Relaxed structures from a DFT study of a vacancy of W in free-standing monolayer WSe2 (2H) under 4% biaxial tension

They can include metastable forms and reference structures, such as a clean host or a free molecule. Learned potentials proposed many of the starting structures, and made any amorphous part.

A slab (Se72W35), relaxed in r2SCAN+rVV10:
107
Lattice="20.5869 0 0 -10.2934 17.8287 0 0 0 19" pbc="T T F"
Se 6.831 13.827 7.837
Se 5.097 16.83 7.836
Se 3.352 1.936 7.915
Se 6.83 1.97 7.879
Se 10.266 1.979 7.877
Se 13.698 1.987 7.89
Se 17.13 2.019 7.881
Se -0.064 2.174 7.888
Se 5.12 4.93 7.88
Se 8.553 4.938 7.881
Se 11.985 4.947 7.878
Se 1.708 5.03 7.88
Se 15.414 4.978 7.876
Se -1.754 5.064 7.873
Se 3.429 7.944 7.877
Se 6.847 7.901 7.877
Se 10.277 7.906 7.878
Se 13.715 7.918 7.88
Se -3.438 7.961 7.869
Se -0.001 7.969 7.87
Se -5.119 10.872 7.869
Se -1.698 10.906 7.876
Se 1.723 10.909 7.873
Se 5.14 10.882 7.873
Se 8.568 10.869 7.89
Se 12.018 10.86 7.877
Se -6.786 13.779 7.874
Se -3.394 13.844 7.87
Se 10.314 13.821 7.879
Se 0.015 13.868 7.873
Se 3.444 13.874 7.896
Se -8.449 16.688 7.89
Se -5.086 16.795 7.88
Se -1.7 16.827 7.877
Se 1.7 16.84 7.874
Se 8.777 16.953 8.332
W 10.291 0 9.501
W 16.943 0.054 9.5
W 5.105 2.947 9.502
W 8.548 2.958 9.501
W 11.975 2.97 9.5
W 15.424 3 9.5
W -1.746 3.107 9.501
W 1.641 3.064 9.503
W 6.835 5.924 9.501
W 10.272 5.931 9.5
W 13.702 5.942 9.5
W -0.017 6.017 9.501
W 3.435 5.975 9.501
W 17.115 6.008 9.5
W -5.145 8.916 9.5
W -1.715 8.938 9.5
W 1.714 8.939 9.501
W 5.145 8.913 9.501
W 8.56 8.885 9.5
W 11.997 8.894 9.5
W 13.761 11.819 9.5
W -3.411 11.875 9.5
W 0.017 11.896 9.5
W 3.438 11.876 9.5
W 6.839 11.876 9.5
W 10.309 11.856 9.5
W 8.522 14.644 9.5
W -8.481 14.761 9.5
W -5.093 14.807 9.501
W -1.695 14.844 9.501
W 1.71 14.868 9.5
W 5.184 14.879 9.5
W -6.823 17.718 9.505
W -3.402 17.817 9.501
W 3.412 17.814 9.5
Se 8.779 16.954 10.666
Se 3.352 1.937 11.092
Se 6.831 1.97 11.123
Se 10.267 1.979 11.124
Se 13.698 1.987 11.111
Se 17.129 2.018 11.12
Se -0.065 2.176 11.118
Se 5.121 4.931 11.123
Se 8.554 4.939 11.12
Se 11.985 4.948 11.122
Se 1.708 5.032 11.124
Se 15.414 4.977 11.124
Se -1.755 5.065 11.128
Se 3.429 7.945 11.125
Se 6.847 7.902 11.124
Se 10.277 7.906 11.122
Se 13.715 7.918 11.12
Se -3.438 7.961 11.131
Se -0.002 7.97 11.131
Se -5.119 10.872 11.131
Se -1.698 10.906 11.125
Se 1.723 10.909 11.128
Se 5.14 10.882 11.127
Se 8.569 10.869 11.11
Se 12.018 10.86 11.123
Se -6.787 13.778 11.128
Se -3.393 13.843 11.131
Se 10.313 13.821 11.121
Se 0.015 13.868 11.128
Se 3.444 13.874 11.104
Se -8.445 16.686 11.117
Se -5.083 16.794 11.124
Se -1.699 16.827 11.125
Se 1.701 16.84 11.127
Se 6.832 13.828 11.164
Se 5.097 16.83 11.164

A slab (Se72W35, net moment 6 μB), relaxed in r2SCAN+rVV10:
107
Lattice="20.5869 0 0 -10.2934 17.8287 0 0 0 19" pbc="T T F"
Se 3.438 1.984 7.892
Se 6.877 1.982 7.881
Se 10.295 1.983 7.877
Se 13.713 1.982 7.881
Se 17.15 1.983 7.893
Se -1.731 5.046 7.851
Se 1.733 5.046 7.85
Se 5.157 4.961 7.881
Se 8.582 4.953 7.879
Se 12.007 4.953 7.879
Se 15.433 4.961 7.881
Se -3.437 7.946 7.873
Se 3.439 7.946 7.873
Se 6.866 7.921 7.877
Se 10.295 7.919 7.879
Se 13.723 7.921 7.877
Se 0.001 7.955 7.88
Se -5.128 10.876 7.873
Se -1.708 10.898 7.873
Se 1.711 10.898 7.873
Se 5.131 10.876 7.873
Se 8.575 10.882 7.881
Se 12.015 10.882 7.881
Se -6.787 13.804 7.851
Se -3.402 13.849 7.88
Se 3.404 13.85 7.88
Se 6.789 13.804 7.851
Se 0.001 13.859 7.873
Se 10.294 13.858 7.893
Se -5.055 16.804 7.85
Se -1.69 16.831 7.873
Se 1.693 16.831 7.873
Se 5.058 16.804 7.851
Se 0.001 2.059 8.057
Se -8.507 16.797 8.056
Se 8.51 16.797 8.057
W 10.295 0.001 9.5
W 5.16 2.977 9.5
W 8.586 2.972 9.5
W 12.003 2.972 9.5
W 15.429 2.977 9.5
W -1.779 3.141 9.5
W 1.781 3.141 9.5
W 6.869 5.947 9.5
W 10.295 5.942 9.5
W 13.72 5.947 9.5
W -3.442 5.983 9.5
W 0.001 5.982 9.5
W 3.444 5.983 9.5
W -5.147 8.912 9.5
W -1.721 8.932 9.5
W 1.723 8.932 9.5
W 5.149 8.912 9.5
W 8.577 8.906 9.5
W 12.012 8.906 9.5
W -6.831 11.854 9.5
W -3.417 11.87 9.5
W 0.001 11.885 9.5
W 3.419 11.87 9.5
W 6.834 11.854 9.5
W 10.295 11.871 9.5
W -8.461 14.715 9.5
W 8.463 14.715 9.5
W -5.111 14.836 9.5
W 5.113 14.836 9.5
W -1.695 14.852 9.5
W 1.698 14.852 9.5
W -6.681 17.797 9.5
W -3.388 17.817 9.5
W 3.391 17.817 9.5
W 6.683 17.798 9.5
Se 0.001 2.06 10.944
Se -8.508 16.797 10.943
Se 8.509 16.797 10.944
Se 3.439 1.983 11.107
Se 6.876 1.982 11.119
Se 10.294 1.983 11.123
Se 13.712 1.982 11.119
Se 17.15 1.984 11.108
Se -1.73 5.046 11.15
Se 1.733 5.046 11.149
Se 5.156 4.961 11.119
Se 8.582 4.953 11.121
Se 12.007 4.953 11.121
Se 15.433 4.962 11.119
Se -3.437 7.946 11.127
Se 3.439 7.946 11.127
Se 6.866 7.921 11.123
Se 10.294 7.919 11.121
Se 13.723 7.921 11.123
Se 0.001 7.955 11.12
Se -5.128 10.876 11.127
Se -1.708 10.898 11.127
Se 1.711 10.898 11.127
Se 5.131 10.876 11.127
Se 8.575 10.881 11.119
Se 12.015 10.882 11.119
Se -6.787 13.804 11.149
Se -3.402 13.85 11.12
Se 3.404 13.849 11.12
Se 6.789 13.804 11.15
Se 0.001 13.859 11.127
Se 10.294 13.858 11.107
Se -5.055 16.804 11.149
Se -1.69 16.831 11.127
Se 1.693 16.831 11.127
Se 5.058 16.804 11.15

A slab (Se72W35, charge +1, net moment 1 μB), relaxed in r2SCAN+rVV10:
107
Lattice="20.5869 0 0 -10.2934 17.8287 0 0 0 19" pbc="T T F"
Se 1.726 5.052 7.838
Se -8.367 16.786 7.841
Se -5.01 16.797 7.836
Se 3.41 1.989 7.856
Se 6.879 1.985 7.864
Se 10.297 1.987 7.875
Se 13.726 1.989 7.884
Se 15.432 4.942 7.89
Se -1.736 5.039 7.858
Se 5.16 4.959 7.866
Se 8.583 4.958 7.875
Se 12.008 4.956 7.88
Se -3.44 7.935 7.872
Se 3.442 7.947 7.871
Se 6.87 7.931 7.875
Se 10.29 7.927 7.877
Se 13.716 7.921 7.87
Se -0.001 7.951 7.875
Se -5.129 10.874 7.86
Se -1.707 10.892 7.866
Se 1.714 10.896 7.873
Se 5.134 10.882 7.884
Se 8.576 10.901 7.885
Se 11.997 10.896 7.866
Se -6.803 13.825 7.851
Se -3.391 13.844 7.858
Se 3.403 13.848 7.881
Se 6.777 13.799 7.883
Se 0.004 13.856 7.871
Se 10.3 13.916 7.909
Se -1.685 16.832 7.87
Se 1.697 16.832 7.877
Se 5.088 16.811 7.892
Se 17.189 1.945 7.952
Se -0.021 2.103 7.981
Se 8.478 16.744 7.962
W -6.749 17.739 9.403
W 6.908 0.005 9.495
W 10.293 0.004 9.499
W 13.679 0.005 9.504
W 5.15 2.965 9.475
W 8.581 2.975 9.495
W 12.006 2.974 9.503
W 15.437 2.965 9.523
W -1.732 3.133 9.517
W 1.732 3.131 9.479
W 10.293 5.947 9.499
W 0 5.976 9.497
W 3.447 5.969 9.489
W 6.866 5.951 9.495
W 13.72 5.951 9.502
W 17.139 5.968 9.506
W -1.722 8.927 9.497
W 1.721 8.927 9.498
W 5.153 8.91 9.504
W 8.578 8.919 9.503
W 12.008 8.919 9.494
W 15.434 8.91 9.492
W -6.843 11.85 9.478
W -3.416 11.873 9.489
W 0 11.879 9.498
W 3.416 11.873 9.508
W 6.842 11.851 9.519
W 10.294 11.899 9.5
W -8.456 14.817 9.526
W -5.091 14.829 9.479
W -1.699 14.847 9.494
W 1.698 14.847 9.504
W 5.091 14.829 9.519
W 8.455 14.817 9.478
W 6.748 17.738 9.594
Se 3.398 1.945 11.044
Se 0.019 2.093 11.007
Se -8.478 16.74 11.042
Se 6.861 1.989 11.114
Se 10.289 1.988 11.123
Se 13.708 1.985 11.134
Se 17.177 1.987 11.14
Se 5.153 4.943 11.106
Se 1.735 5.039 11.136
Se 8.578 4.956 11.118
Se 12.004 4.959 11.123
Se 15.427 4.96 11.131
Se -3.443 7.947 11.124
Se 3.439 7.935 11.123
Se 6.87 7.921 11.127
Se 10.296 7.927 11.12
Se 13.716 7.931 11.121
Se 0 7.951 11.12
Se -5.134 10.881 11.112
Se -1.715 10.895 11.123
Se 1.706 10.891 11.13
Se 5.128 10.874 11.137
Se 8.588 10.896 11.131
Se 12.011 10.9 11.112
Se -6.775 13.797 11.114
Se -3.403 13.847 11.116
Se 3.39 13.843 11.139
Se 6.8 13.823 11.148
Se -0.005 13.855 11.126
Se 10.285 13.913 11.094
Se -5.089 16.811 11.106
Se -1.697 16.832 11.122
Se 1.685 16.832 11.129
Se -1.726 5.054 11.157
Se 5.011 16.796 11.164
Se 8.361 16.78 11.164

A slab (Se72W35, charge +1, net moment 3 μB), relaxed in r2SCAN+rVV10:
107
Lattice="20.5869 0 0 -10.2934 17.8287 0 0 0 19" pbc="T T F"
Se 3.392 1.966 7.909
Se 6.862 1.983 7.877
Se 10.292 1.982 7.876
Se 13.722 1.983 7.876
Se 17.192 1.967 7.906
Se -0.001 2.15 7.938
Se 5.152 4.946 7.879
Se 8.577 4.948 7.88
Se 12.007 4.949 7.88
Se 15.433 4.946 7.879
Se -1.731 5.057 7.853
Se 1.729 5.057 7.852
Se -3.442 7.945 7.875
Se 3.44 7.945 7.876
Se 6.866 7.916 7.876
Se 10.293 7.913 7.878
Se 13.719 7.916 7.875
Se -0.001 7.961 7.876
Se -5.135 10.877 7.873
Se -1.713 10.899 7.873
Se 1.711 10.899 7.873
Se 5.134 10.877 7.873
Se 8.576 10.879 7.879
Se 12.009 10.879 7.879
Se -6.804 13.812 7.865
Se -3.406 13.849 7.875
Se 3.403 13.848 7.874
Se 6.803 13.811 7.865
Se -0.001 13.86 7.873
Se 10.294 13.86 7.887
Se -5.066 16.8 7.855
Se -1.7 16.834 7.878
Se 1.697 16.833 7.877
Se 5.065 16.8 7.854
Se -8.485 16.783 7.968
Se 8.485 16.782 7.966
W 6.887 0 9.502
W 10.292 0.004 9.501
W 13.697 0 9.5
W 5.143 2.964 9.501
W 8.579 2.966 9.502
W 12.007 2.966 9.501
W 15.442 2.963 9.5
W -1.717 3.135 9.498
W 1.713 3.137 9.5
W 6.861 5.941 9.501
W 10.292 5.937 9.501
W 13.724 5.941 9.501
W -3.45 5.972 9.5
W -0.001 5.991 9.5
W 3.448 5.972 9.501
W -1.722 8.932 9.501
W 1.72 8.932 9.501
W 5.152 8.911 9.501
W 8.578 8.903 9.501
W 12.008 8.902 9.501
W 15.433 8.911 9.501
W -6.843 11.85 9.5
W 6.842 11.849 9.501
W -3.424 11.874 9.501
W -0.001 11.885 9.501
W 3.422 11.874 9.501
W 10.292 11.873 9.5
W -8.5 14.766 9.499
W -5.109 14.835 9.501
W -1.702 14.849 9.501
W 1.7 14.849 9.501
W 5.107 14.834 9.499
W 8.499 14.767 9.498
W -6.744 17.742 9.501
W 6.744 17.743 9.498
Se -8.488 16.785 11.029
Se 8.489 16.787 11.026
Se 3.391 1.966 11.093
Se 6.862 1.983 11.125
Se 10.293 1.982 11.126
Se 13.722 1.982 11.124
Se 17.193 1.966 11.092
Se 0 2.147 11.058
Se 5.152 4.946 11.123
Se 8.578 4.949 11.122
Se 12.007 4.949 11.122
Se 15.433 4.945 11.122
Se -1.731 5.054 11.147
Se 1.729 5.056 11.148
Se -3.442 7.944 11.126
Se 3.44 7.944 11.126
Se 6.866 7.917 11.126
Se 10.293 7.914 11.124
Se 13.719 7.916 11.126
Se -0.001 7.96 11.125
Se -5.136 10.877 11.129
Se -1.713 10.899 11.128
Se 1.711 10.9 11.128
Se 5.134 10.878 11.129
Se 8.576 10.879 11.123
Se 12.009 10.88 11.122
Se -6.806 13.813 11.135
Se -3.406 13.848 11.126
Se 3.405 13.849 11.126
Se 6.805 13.813 11.134
Se 0 13.86 11.129
Se 10.293 13.861 11.112
Se -5.067 16.8 11.147
Se -1.699 16.834 11.125
Se 1.698 16.834 11.124
Se 5.067 16.8 11.143

A slab (Se72W35, charge +1, net moment 1 μB), relaxed in r2SCAN+rVV10:
107
Lattice="20.5869 0 0 -10.2934 17.8287 0 0 0 19" pbc="T T F"
Se -0.06 2.194 7.837
Se -1.749 5.092 7.835
Se 5.053 16.797 7.839
Se 3.385 1.962 7.909
Se 6.857 1.976 7.886
Se 10.282 1.984 7.876
Se 13.71 1.989 7.867
Se 17.158 1.958 7.855
Se 5.151 4.942 7.867
Se 8.576 4.948 7.878
Se 1.722 5.026 7.851
Se 12 4.954 7.876
Se 15.427 4.965 7.864
Se 6.868 7.918 7.872
Se 10.289 7.922 7.881
Se 13.716 7.924 7.876
Se -3.442 7.953 7.87
Se -0.001 7.971 7.859
Se 3.44 7.951 7.861
Se -5.133 10.882 7.878
Se -1.709 10.905 7.872
Se 1.713 10.905 7.868
Se 5.14 10.882 7.875
Se 8.589 10.894 7.893
Se 12 10.893 7.885
Se -6.81 13.831 7.895
Se 6.796 13.804 7.86
Se -3.401 13.852 7.883
Se -0.001 13.865 7.875
Se 3.407 13.852 7.877
Se -5.045 16.797 7.885
Se -1.698 16.834 7.886
Se 1.689 16.836 7.873
Se 10.308 13.913 7.954
Se -8.448 16.801 7.964
Se 8.486 16.761 7.986
W -1.695 3.114 9.401
W 6.902 0 9.52
W 10.293 0.007 9.505
W 13.693 0.001 9.49
W 5.134 2.965 9.5
W 8.573 2.969 9.505
W 11.999 2.971 9.495
W 15.443 2.977 9.474
W 1.689 3.098 9.524
W 6.858 5.94 9.495
W 10.289 5.941 9.5
W 13.72 5.944 9.496
W -0.004 6.005 9.479
W 3.451 5.978 9.479
W 17.128 5.979 9.495
W -1.716 8.934 9.495
W 1.718 8.933 9.49
W 5.153 8.911 9.494
W 8.572 8.906 9.504
W 12.007 8.91 9.504
W 15.436 8.912 9.5
W 13.742 11.844 9.505
W -3.415 11.876 9.505
W 0.005 11.889 9.5
W 3.423 11.874 9.499
W 6.848 11.858 9.509
W 10.3 11.886 9.525
W -5.095 14.823 9.521
W 5.118 14.841 9.499
W 8.446 14.762 9.518
W -1.698 14.85 9.509
W 1.701 14.856 9.5
W -6.766 17.743 9.479
W 6.713 17.763 9.48
W -8.444 14.804 9.596
Se 17.202 1.97 11.044
Se 0.034 2.115 11.037
Se 8.466 16.799 11.009
Se 3.393 1.951 11.093
Se 6.855 1.99 11.132
Se 10.291 1.989 11.128
Se 13.729 1.992 11.106
Se 15.433 4.947 11.114
Se -1.721 5.014 11.105
Se 5.14 4.952 11.114
Se 8.572 4.953 11.121
Se 12.005 4.95 11.119
Se 1.731 5.062 11.115
Se -3.436 7.942 11.122
Se 3.436 7.942 11.114
Se 6.859 7.913 11.123
Se 10.29 7.916 11.124
Se 13.72 7.917 11.124
Se 0.002 7.957 11.117
Se -5.127 10.872 11.13
Se -1.704 10.897 11.127
Se 1.714 10.896 11.124
Se 5.132 10.874 11.127
Se 8.578 10.88 11.133
Se 12.013 10.879 11.136
Se -3.391 13.843 11.141
Se 0.007 13.86 11.131
Se 3.407 13.853 11.122
Se 10.275 13.882 11.143
Se -5.079 16.806 11.149
Se -1.688 16.833 11.138
Se 1.701 16.84 11.124
Se 5.06 16.813 11.138
Se -6.758 13.769 11.165
Se 6.78 13.807 11.159
Se -8.421 16.68 11.164

A slab (Se72W35, charge +1, net moment 1 μB), relaxed in r2SCAN+rVV10:
107
Lattice="20.5869 0 0 -10.2934 17.8287 0 0 0 19" pbc="T T F"
Se -6.774 13.801 7.849
Se 6.78 13.808 7.848
Se 3.394 1.954 7.916
Se 6.859 1.992 7.879
Se 10.29 1.991 7.873
Se 13.712 1.991 7.876
Se 17.155 1.981 7.892
Se -1.733 5.039 7.867
Se 1.723 5.045 7.856
Se 5.149 4.953 7.877
Se 8.576 4.957 7.879
Se 12.002 4.96 7.877
Se 15.428 4.962 7.88
Se -3.44 7.944 7.874
Se 3.437 7.944 7.876
Se 6.864 7.924 7.875
Se 10.291 7.926 7.878
Se 13.717 7.924 7.875
Se -0.002 7.959 7.876
Se -5.132 10.877 7.874
Se -1.709 10.898 7.872
Se 1.71 10.9 7.871
Se 5.134 10.883 7.876
Se 8.578 10.893 7.874
Se 12.002 10.894 7.876
Se -3.397 13.849 7.874
Se 0.002 13.863 7.871
Se 3.401 13.854 7.872
Se 10.305 13.907 7.898
Se -8.42 16.752 7.932
Se -5.046 16.8 7.851
Se -1.692 16.839 7.873
Se 1.695 16.839 7.87
Se 5.073 16.815 7.862
Se -0.005 2.09 7.983
Se 8.479 16.767 7.955
W 6.898 0.002 9.5
W 10.295 0.01 9.498
W 13.685 0.004 9.497
W 5.139 2.976 9.502
W 8.578 2.974 9.5
W 12 2.979 9.499
W 15.43 2.979 9.501
W -1.75 3.096 9.498
W 1.701 3.132 9.513
W 6.86 5.948 9.5
W 10.289 5.947 9.5
W -3.452 5.979 9.503
W 0.002 5.992 9.503
W 3.446 5.969 9.5
W 13.716 5.95 9.501
W -1.721 8.931 9.501
W 1.717 8.934 9.5
W 5.151 8.914 9.5
W 8.574 8.917 9.499
W 12.009 8.916 9.499
W 15.434 8.911 9.501
W -6.844 11.857 9.498
W -3.417 11.873 9.5
W 0 11.888 9.499
W 3.417 11.879 9.499
W 6.849 11.863 9.499
W 10.287 11.893 9.495
W -8.429 14.775 9.492
W -5.103 14.835 9.498
W 5.107 14.834 9.497
W 8.437 14.795 9.482
W -1.695 14.855 9.499
W 1.701 14.857 9.498
W -6.714 17.741 9.501
W 6.742 17.798 9.507
Se 0.012 2.109 11.044
Se 8.482 16.794 11.02
Se 3.401 1.952 11.096
Se 6.861 1.992 11.122
Se 10.291 1.991 11.124
Se 13.711 1.989 11.121
Se 17.156 1.986 11.111
Se -1.731 5.034 11.139
Se 5.15 4.955 11.125
Se 8.576 4.957 11.121
Se 12.001 4.959 11.122
Se 15.427 4.962 11.124
Se -3.44 7.946 11.129
Se 3.438 7.945 11.124
Se 6.865 7.925 11.125
Se 10.291 7.927 11.12
Se 13.716 7.925 11.126
Se -0.002 7.961 11.127
Se -5.134 10.879 11.125
Se -1.709 10.899 11.128
Se 1.71 10.901 11.128
Se 5.135 10.884 11.123
Se 8.581 10.896 11.122
Se 11.999 10.897 11.118
Se -6.779 13.804 11.144
Se -3.397 13.85 11.123
Se 6.791 13.819 11.142
Se 0.003 13.864 11.127
Se 3.402 13.855 11.124
Se 10.301 13.915 11.08
Se -8.43 16.754 11.055
Se -5.045 16.798 11.148
Se -1.691 16.838 11.124
Se 1.695 16.839 11.125
Se 5.064 16.813 11.133
Se 1.728 5.056 11.152

A slab (Se72W35, charge +1, net moment 5 μB), relaxed in r2SCAN+rVV10:
107
Lattice="20.5869 0 0 -10.2934 17.8287 0 0 0 19" pbc="T T F"
Se 3.436 1.98 7.894
Se 6.879 1.987 7.878
Se 10.296 1.985 7.874
Se 13.714 1.987 7.877
Se 17.157 1.98 7.894
Se 5.163 4.96 7.878
Se 8.585 4.953 7.878
Se 12.007 4.953 7.878
Se 15.429 4.959 7.878
Se -1.734 5.058 7.851
Se 1.74 5.057 7.852
Se -3.439 7.946 7.873
Se 3.444 7.946 7.873
Se 6.87 7.919 7.874
Se 10.296 7.917 7.877
Se 13.722 7.919 7.874
Se 0.003 7.96 7.877
Se -5.129 10.873 7.872
Se -1.708 10.897 7.872
Se 1.713 10.897 7.872
Se 5.134 10.873 7.872
Se 8.58 10.877 7.878
Se 12.012 10.877 7.878
Se -6.779 13.794 7.851
Se -3.397 13.847 7.877
Se 3.402 13.847 7.877
Se 6.784 13.793 7.851
Se 0.003 13.859 7.872
Se 10.297 13.861 7.893
Se -5.042 16.802 7.851
Se -1.687 16.834 7.873
Se 1.693 16.834 7.873
Se 5.047 16.802 7.851
Se 0.003 2.102 8.048
Se -8.469 16.775 8.045
Se 8.474 16.774 8.046
W 10.296 0.006 9.5
W 5.162 2.978 9.5
W 8.589 2.973 9.5
W 12.004 2.972 9.5
W 15.43 2.977 9.5
W -1.768 3.151 9.5
W 1.775 3.15 9.501
W 6.872 5.947 9.5
W 10.296 5.941 9.5
W 13.721 5.947 9.5
W -3.45 5.98 9.5
W 0.003 5.989 9.5
W 3.456 5.981 9.5
W -1.719 8.931 9.5
W 1.725 8.931 9.5
W 5.155 8.91 9.5
W 8.579 8.904 9.5
W 12.013 8.904 9.5
W 15.437 8.91 9.5
W -6.836 11.846 9.5
W 6.842 11.846 9.5
W -3.416 11.869 9.5
W 0.003 11.885 9.5
W 3.422 11.87 9.5
W 10.296 11.869 9.5
W -8.449 14.716 9.5
W 8.455 14.715 9.5
W -5.103 14.832 9.5
W 5.108 14.832 9.5
W -1.694 14.852 9.5
W 1.699 14.852 9.5
W -6.676 17.786 9.5
W -3.385 17.826 9.5
W 3.39 17.827 9.5
W 6.681 17.785 9.5
Se 0.003 2.104 10.955
Se -8.47 16.776 10.953
Se 8.475 16.775 10.953
Se 3.436 1.98 11.107
Se 6.879 1.987 11.122
Se 10.296 1.985 11.126
Se 13.714 1.987 11.123
Se 17.157 1.98 11.106
Se 5.163 4.96 11.123
Se 8.585 4.953 11.123
Se 12.007 4.953 11.123
Se 15.429 4.959 11.123
Se -1.734 5.057 11.149
Se 1.74 5.057 11.149
Se -3.439 7.946 11.128
Se 3.444 7.946 11.128
Se 6.87 7.919 11.126
Se 10.296 7.917 11.123
Se 13.722 7.919 11.126
Se 0.003 7.96 11.124
Se -5.129 10.873 11.128
Se -1.707 10.897 11.129
Se 1.713 10.897 11.128
Se 5.134 10.873 11.128
Se 8.58 10.877 11.122
Se 12.012 10.877 11.122
Se -6.779 13.794 11.149
Se -3.397 13.847 11.123
Se 3.402 13.847 11.123
Se 6.784 13.793 11.148
Se 0.003 13.859 11.128
Se 10.296 13.861 11.107
Se -5.042 16.803 11.149
Se -1.687 16.834 11.128
Se 1.693 16.834 11.127
Se 5.047 16.802 11.149

A slab (Se72W35, charge +1, net moment 1 μB), relaxed in HSE06:
107
Lattice="20.5122 0 0 -10.2561 17.7641 0 0 0 19" pbc="T T F"
Se 1.721 5.051 7.835
Se -8.311 16.713 7.841
Se -4.977 16.729 7.837
Se 3.398 1.985 7.863
Se 6.857 1.978 7.867
Se 10.26 1.981 7.88
Se 13.674 1.982 7.888
Se 5.144 4.944 7.872
Se 8.552 4.942 7.88
Se 11.964 4.94 7.885
Se 15.374 4.926 7.898
Se -1.733 5.035 7.857
Se -3.429 7.909 7.877
Se 0 7.926 7.883
Se 3.432 7.922 7.877
Se 6.846 7.904 7.881
Se 10.252 7.9 7.883
Se 13.665 7.894 7.874
Se -5.108 10.833 7.863
Se 5.114 10.841 7.892
Se -1.699 10.852 7.87
Se 1.707 10.856 7.878
Se 8.543 10.863 7.892
Se 11.952 10.857 7.87
Se 6.736 13.738 7.886
Se -6.769 13.771 7.851
Se -3.372 13.79 7.861
Se 0.004 13.804 7.876
Se 3.385 13.794 7.886
Se 10.264 13.871 7.918
Se 5.063 16.746 7.897
Se -1.677 16.771 7.874
Se 1.688 16.77 7.881
Se 17.127 1.938 7.966
Se -0.022 2.099 8.021
Se 8.416 16.658 7.952
W -6.709 17.664 9.399
W 6.887 0.004 9.495
W 10.256 0.004 9.5
W 13.625 0.004 9.505
W 5.138 2.956 9.474
W 8.549 2.965 9.496
W 11.962 2.965 9.504
W 15.373 2.956 9.526
W -1.738 3.154 9.521
W 1.737 3.154 9.479
W 6.843 5.932 9.497
W 10.256 5.927 9.5
W 13.669 5.932 9.504
W -3.433 5.951 9.509
W 0 5.955 9.5
W 3.432 5.951 9.49
W -1.718 8.897 9.499
W 1.717 8.897 9.501
W 5.134 8.878 9.507
W 8.547 8.888 9.506
W 11.965 8.888 9.494
W 15.377 8.878 9.493
W -6.815 11.807 9.477
W -3.401 11.829 9.489
W 0 11.835 9.5
W 3.4 11.828 9.511
W 6.814 11.807 9.523
W 10.256 11.855 9.5
W -8.405 14.754 9.53
W -5.064 14.771 9.48
W -1.691 14.792 9.495
W 1.69 14.792 9.506
W 5.063 14.771 9.521
W 8.404 14.754 9.472
W 6.708 17.663 9.601
Se 3.385 1.938 11.035
Se 0.021 2.099 10.979
Se -8.417 16.657 11.049
Se 6.837 1.982 11.112
Se 10.252 1.981 11.12
Se 13.654 1.978 11.133
Se 17.114 1.984 11.137
Se 5.137 4.926 11.102
Se 8.548 4.94 11.116
Se 11.96 4.942 11.121
Se 15.368 4.944 11.129
Se 1.732 5.035 11.143
Se -3.433 7.922 11.123
Se 0 7.926 11.117
Se 3.428 7.909 11.123
Se 6.846 7.894 11.126
Se 10.26 7.9 11.117
Se 13.666 7.904 11.119
Se -5.115 10.841 11.108
Se 5.107 10.833 11.137
Se -1.708 10.856 11.122
Se 1.698 10.852 11.13
Se 8.559 10.857 11.13
Se 11.968 10.863 11.109
Se -6.736 13.737 11.115
Se -3.385 13.794 11.115
Se -0.005 13.804 11.125
Se 3.372 13.79 11.139
Se 6.767 13.77 11.149
Se 10.247 13.87 11.084
Se -5.064 16.746 11.104
Se -1.689 16.77 11.12
Se 1.676 16.771 11.127
Se -1.722 5.051 11.165
Se 4.976 16.729 11.164
Se 8.307 16.711 11.162
